Relaxed surfaces of GaTeI (Pnnm)

Miller indices refer to the conventional cell with roughly a = 6.1 Å, b = 17.5 Å, c = 4.2 Å. A slab's termination, or an adsorbate's site, needn't be the most stable one. Unless it was free, the lattice is the bulk crystal's, which may come from another functional.

A (010) slab (8 Ga, 8 I and 8 Te atoms), relaxed in r2SCAN+rVV10 with the first 12 atoms held:
24
Lattice="4.1283 0 0 0 6.1536 0 0 0 44.6444" pbc="T T F"
I 0 4.751 15.327
Te 2.064 1.578 16.907
Ga 0 3.207 17.342
Ga 2.064 0.13 19.116
Te 0 4.655 19.55
I 2.064 1.674 21.131
I 2.064 4.48 23.514
Te 0 1.498 25.094
Ga 2.064 6.024 25.529
Ga 0 2.947 27.303
Te 2.064 4.575 27.737
I 0 1.403 29.318
I 2.064 4.529 7.052
Te 0 1.488 8.726
Ga 2.064 5.997 9.113
Ga 0 2.933 10.931
Te 2.064 4.568 11.333
I 0 1.405 12.953
I 0 4.749 31.691
Te 2.064 1.586 33.311
Ga 0 3.221 33.714
Ga 2.064 0.157 35.531
Te 0 4.666 35.918
I 2.064 1.625 37.592
